Relaxed structures: P42/mnm TiO2(110) on R-3m CdCN2(01-12)

3 cells of TiO2(110) on 3 of CdCN2(01-12), with [1-10] along [20-2-1]; the film is strained by +1.2% and −4.0% in the plane and +0.5% along its normal. The learned potential PET-MAD placed the film on the substrate, for up to three pairs of terminations. DFT then relaxed up to 6 Å on each side of the interface, with the rest of the substrate held and the rest of the film rigid, and the same atoms of each slab alone.

The interface (21 C, 21 Cd, 42 N, 72 O and 36 Ti atoms), relaxed in r2SCAN+rVV10:
192
Lattice="3.5329 5.2726 0 -7.0657 5.2726 0 0 0 51.84" pbc="T T F"
N -1.763 1.879 6.803
N -5.296 7.151 6.803
N -1.763 7.151 6.803
C -5.296 5.977 7.115
C -1.764 5.977 7.115
C 1.769 5.977 7.115
Cd -3.53 3.27 7.201
Cd 0.003 3.27 7.201
Cd -3.53 8.543 7.201
N -5.297 4.783 7.452
N -1.764 4.783 7.452
N 1.769 4.783 7.452
N -3.534 3.132 9.554
N -0.001 3.132 9.554
N -3.534 8.405 9.554
Cd -5.3 4.621 9.89
Cd -1.767 4.621 9.89
Cd 1.765 4.621 9.89
C 0 1.978 9.961
C -3.533 7.251 9.961
C 0 7.251 9.961
N 0.001 0.822 10.369
N -3.532 6.094 10.369
N 0.001 6.095 10.369
N -5.299 4.309 12.251
N -1.766 4.309 12.251
N 1.766 4.309 12.251
Cd 0 0.538 12.727
C -1.766 3.175 12.727
C 1.766 3.174 12.727
Cd -3.533 5.811 12.727
Cd 0 5.811 12.727
C -1.766 8.447 12.727
N -1.766 2.04 13.203
N -5.299 7.313 13.203
N -1.766 7.313 13.203
N 0 0.22 15.073
N -3.533 5.492 15.073
N 0 5.492 15.073
Cd -1.766 1.722 15.548
C -3.533 4.358 15.548
C 0 4.358 15.548
Cd -5.299 6.994 15.548
Cd -1.766 6.994 15.548
C -3.533 9.631 15.548
N -3.533 3.224 16.024
N 0 3.224 16.024
N -3.533 8.496 16.024
N -1.766 1.403 17.894
N -5.299 6.676 17.894
N -1.766 6.676 17.894
Cd -3.533 2.905 18.37
Cd 0 2.905 18.37
C -5.299 5.542 18.37
C -1.766 5.542 18.37
C 1.766 5.542 18.37
Cd -3.533 8.178 18.37
N -5.299 4.408 18.846
N -1.766 4.407 18.846
N 1.766 4.407 18.846
N -3.547 7.868 20.74
N -0.001 7.904 20.718
N 0.026 2.618 20.762
Cd -1.773 4.122 21.146
C -0.006 6.745 21.121
C 0.034 1.458 21.169
Cd -5.304 4.092 21.196
Cd 1.796 4.126 21.207
C -3.542 6.719 21.182
N -0.018 5.59 21.526
N 0.039 0.305 21.589
N -3.527 5.577 21.624
N -1.741 4.051 23.567
N -1.836 8.943 23.593
C -1.83 2.819 23.72
N -1.911 1.618 23.786
N 1.854 4.021 23.755
C -5.169 8.054 23.839
Cd 0.011 5.382 23.87
N -5.146 6.846 23.852
Cd 0.01 0.295 24.01
Cd -3.565 5.304 24.059
C -1.858 7.962 24.289
N -1.873 6.922 24.996
O -3.791 4.327 26.143
O -1.435 2.543 26.242
O -6.246 5.957 26.171
Ti -2.007 6.918 26.985
O -1.511 5.052 27.185
O -3.918 6.814 27.24
O -2.525 8.773 27.212
Ti -0.293 1.671 27.343
O 0.828 3.289 27.279
Ti -2.623 3.421 27.31
Ti -5.011 5.179 27.323
O 2.168 5.266 27.313
O -0.144 7.029 27.348
Ti 0.325 5.164 27.685
Ti -4.383 8.655 27.651
O -1.434 2.556 28.743
O -3.81 4.291 28.715
O -6.133 6.031 28.724
O 0.312 5.127 29.446
O -2.041 6.902 29.424
O -4.389 8.665 29.42
Ti -3.804 4.272 30.613
Ti -1.441 2.525 30.651
O 0.469 2.658 30.701
O -1.898 4.419 30.712
O 2.532 5.882 30.68
Ti -6.159 6.029 30.651
Ti -0.921 6.078 30.693
O -4.261 6.175 30.712
O 0.19 7.64 30.694
Ti -3.154 7.741 30.678
O -2.18 9.4 30.7
Ti 1.501 4.273 30.897
O 0.322 5.152 31.99
O -2.033 6.909 31.99
O -4.389 8.667 31.99
O -1.446 2.513 32.684
O -3.801 4.271 32.684
O -6.157 6.028 32.684
Ti -0.265 1.636 33.966
O 0.779 3.256 33.965
Ti -2.62 3.393 33.966
O -1.576 5.014 33.965
Ti -4.976 5.151 33.966
Ti 0.322 5.15 33.965
O 2.217 5.289 33.968
O -3.931 6.771 33.965
Ti -2.033 6.908 33.965
O -0.138 7.046 33.968
Ti -4.388 8.665 33.965
O -2.493 8.804 33.968
O -1.445 2.515 35.249
O -3.8 4.273 35.249
O -6.155 6.03 35.249
O 0.32 5.149 35.942
O -2.035 6.907 35.942
O -4.39 8.664 35.942
Ti -1.444 2.514 37.224
O 0.451 2.652 37.227
Ti -3.799 4.272 37.224
Ti 1.501 4.272 37.224
O -1.904 4.41 37.227
O 2.546 5.893 37.223
Ti -6.155 6.029 37.224
Ti -0.854 6.029 37.224
O -4.26 6.167 37.227
O 0.191 7.65 37.223
Ti -3.209 7.787 37.224
O -2.165 9.408 37.223
O 0.322 5.152 38.508
O -2.033 6.909 38.508
O -4.389 8.667 38.508
O -1.446 2.513 39.201
O -3.801 4.271 39.201
O -6.157 6.028 39.201
Ti -0.262 1.639 40.377
Ti -2.617 3.397 40.377
Ti -4.973 5.154 40.377
O 0.765 3.236 40.508
O -1.59 4.993 40.508
O 2.233 5.309 40.518
O -3.946 6.751 40.508
O -0.123 7.067 40.518
O -2.478 8.824 40.518
Ti 0.328 5.149 40.638
Ti -2.027 6.906 40.638
Ti -4.382 8.664 40.638
O -1.443 2.518 41.748
O -3.799 4.276 41.748
O -6.154 6.034 41.748
O 0.316 5.143 42.486
O -2.04 6.9 42.486
O -4.395 8.658 42.486
Ti -1.443 2.51 43.536
Ti -3.798 4.268 43.536
Ti -6.154 6.025 43.536
O 0.423 2.606 43.897
O -1.933 4.364 43.897
O 2.575 5.923 43.878
O -4.288 6.121 43.897
O 0.22 7.681 43.878
O -2.135 9.438 43.878
Ti 1.509 4.26 43.986
Ti -0.846 6.018 43.986
Ti -3.201 7.775 43.986
O 0.328 5.147 45.056
O -2.027 6.905 45.056
O -4.382 8.662 45.056

The strained slab of P42/mnm TiO2(110) alone (72 O and 36 Ti atoms), relaxed in r2SCAN+rVV10:
108
Lattice="3.5329 5.2726 0 -7.0657 5.2726 0 0 0 32" pbc="T T F"
O -1.431 2.504 6.547
O -3.786 4.262 6.547
O -6.141 6.019 6.547
Ti -0.252 1.625 7.618
Ti -2.607 3.382 7.617
Ti -4.963 5.14 7.616
O 0.826 3.285 7.697
O -1.53 5.043 7.697
O 2.201 5.238 7.694
O -3.885 6.8 7.697
O -0.154 6.996 7.694
O -2.509 8.753 7.694
Ti 0.336 5.142 8.042
Ti -2.02 6.899 8.042
Ti -4.376 8.656 8.042
O -1.433 2.506 9.12
O -3.786 4.264 9.121
O -6.143 6.022 9.12
O 0.333 5.144 9.836
O -2.022 6.901 9.836
O -4.377 8.659 9.836
Ti -1.433 2.508 10.971
Ti -3.789 4.264 10.97
Ti -6.144 6.023 10.97
O 0.478 2.665 11.095
O -1.877 4.423 11.095
O 2.544 5.866 11.095
O -4.232 6.18 11.095
O 0.189 7.623 11.095
O -2.167 9.381 11.095
Ti 1.511 4.265 11.21
Ti -0.845 6.023 11.209
Ti -3.2 7.78 11.209
O 0.333 5.146 12.395
O -2.022 6.904 12.395
O -4.377 8.662 12.395
O -1.435 2.508 13.088
O -3.79 4.266 13.088
O -6.145 6.023 13.088
Ti -0.254 1.631 14.37
O 0.791 3.251 14.369
Ti -2.609 3.388 14.37
O -1.564 5.009 14.369
Ti -4.964 5.146 14.37
Ti 0.334 5.145 14.369
O 2.229 5.284 14.373
O -3.92 6.766 14.369
Ti -2.021 6.903 14.369
O -0.126 7.041 14.373
Ti -4.377 8.66 14.369
O -2.482 8.799 14.373
O -1.433 2.51 15.653
O -3.788 4.268 15.653
O -6.144 6.025 15.653
O 0.331 5.144 16.346
O -2.024 6.902 16.346
O -4.379 8.659 16.346
Ti -1.433 2.509 17.628
O 0.462 2.647 17.631
Ti -3.788 4.266 17.628
Ti 1.513 4.267 17.629
O -1.893 4.405 17.631
O 2.557 5.887 17.628
Ti -6.143 6.024 17.628
Ti -0.843 6.024 17.629
O -4.248 6.162 17.631
O 0.202 7.645 17.628
Ti -3.198 7.782 17.629
O -2.153 9.402 17.628
O 0.333 5.146 18.912
O -2.022 6.904 18.912
O -4.377 8.662 18.912
O -1.435 2.508 19.605
O -3.79 4.266 19.605
O -6.145 6.023 19.605
Ti -0.251 1.634 20.781
Ti -2.606 3.392 20.781
Ti -4.961 5.149 20.781
O 0.776 3.231 20.913
O -1.579 4.988 20.913
O 2.244 5.304 20.922
O -3.934 6.746 20.913
O -0.111 7.062 20.922
O -2.466 8.819 20.922
Ti 0.34 5.144 21.043
Ti -2.016 6.901 21.043
Ti -4.371 8.659 21.043
O -1.432 2.513 22.152
O -3.787 4.271 22.152
O -6.143 6.029 22.152
O 0.327 5.138 22.891
O -2.028 6.895 22.891
O -4.383 8.653 22.891
Ti -1.432 2.505 23.941
Ti -3.787 4.263 23.941
Ti -6.142 6.02 23.941
O 0.434 2.601 24.301
O -1.921 4.359 24.301
O 2.587 5.918 24.282
O -4.276 6.116 24.301
O 0.232 7.676 24.282
O -2.124 9.433 24.282
Ti 1.52 4.255 24.391
Ti -0.835 6.013 24.391
Ti -3.19 7.77 24.391
O 0.339 5.142 25.46
O -2.016 6.9 25.46
O -4.371 8.657 25.46
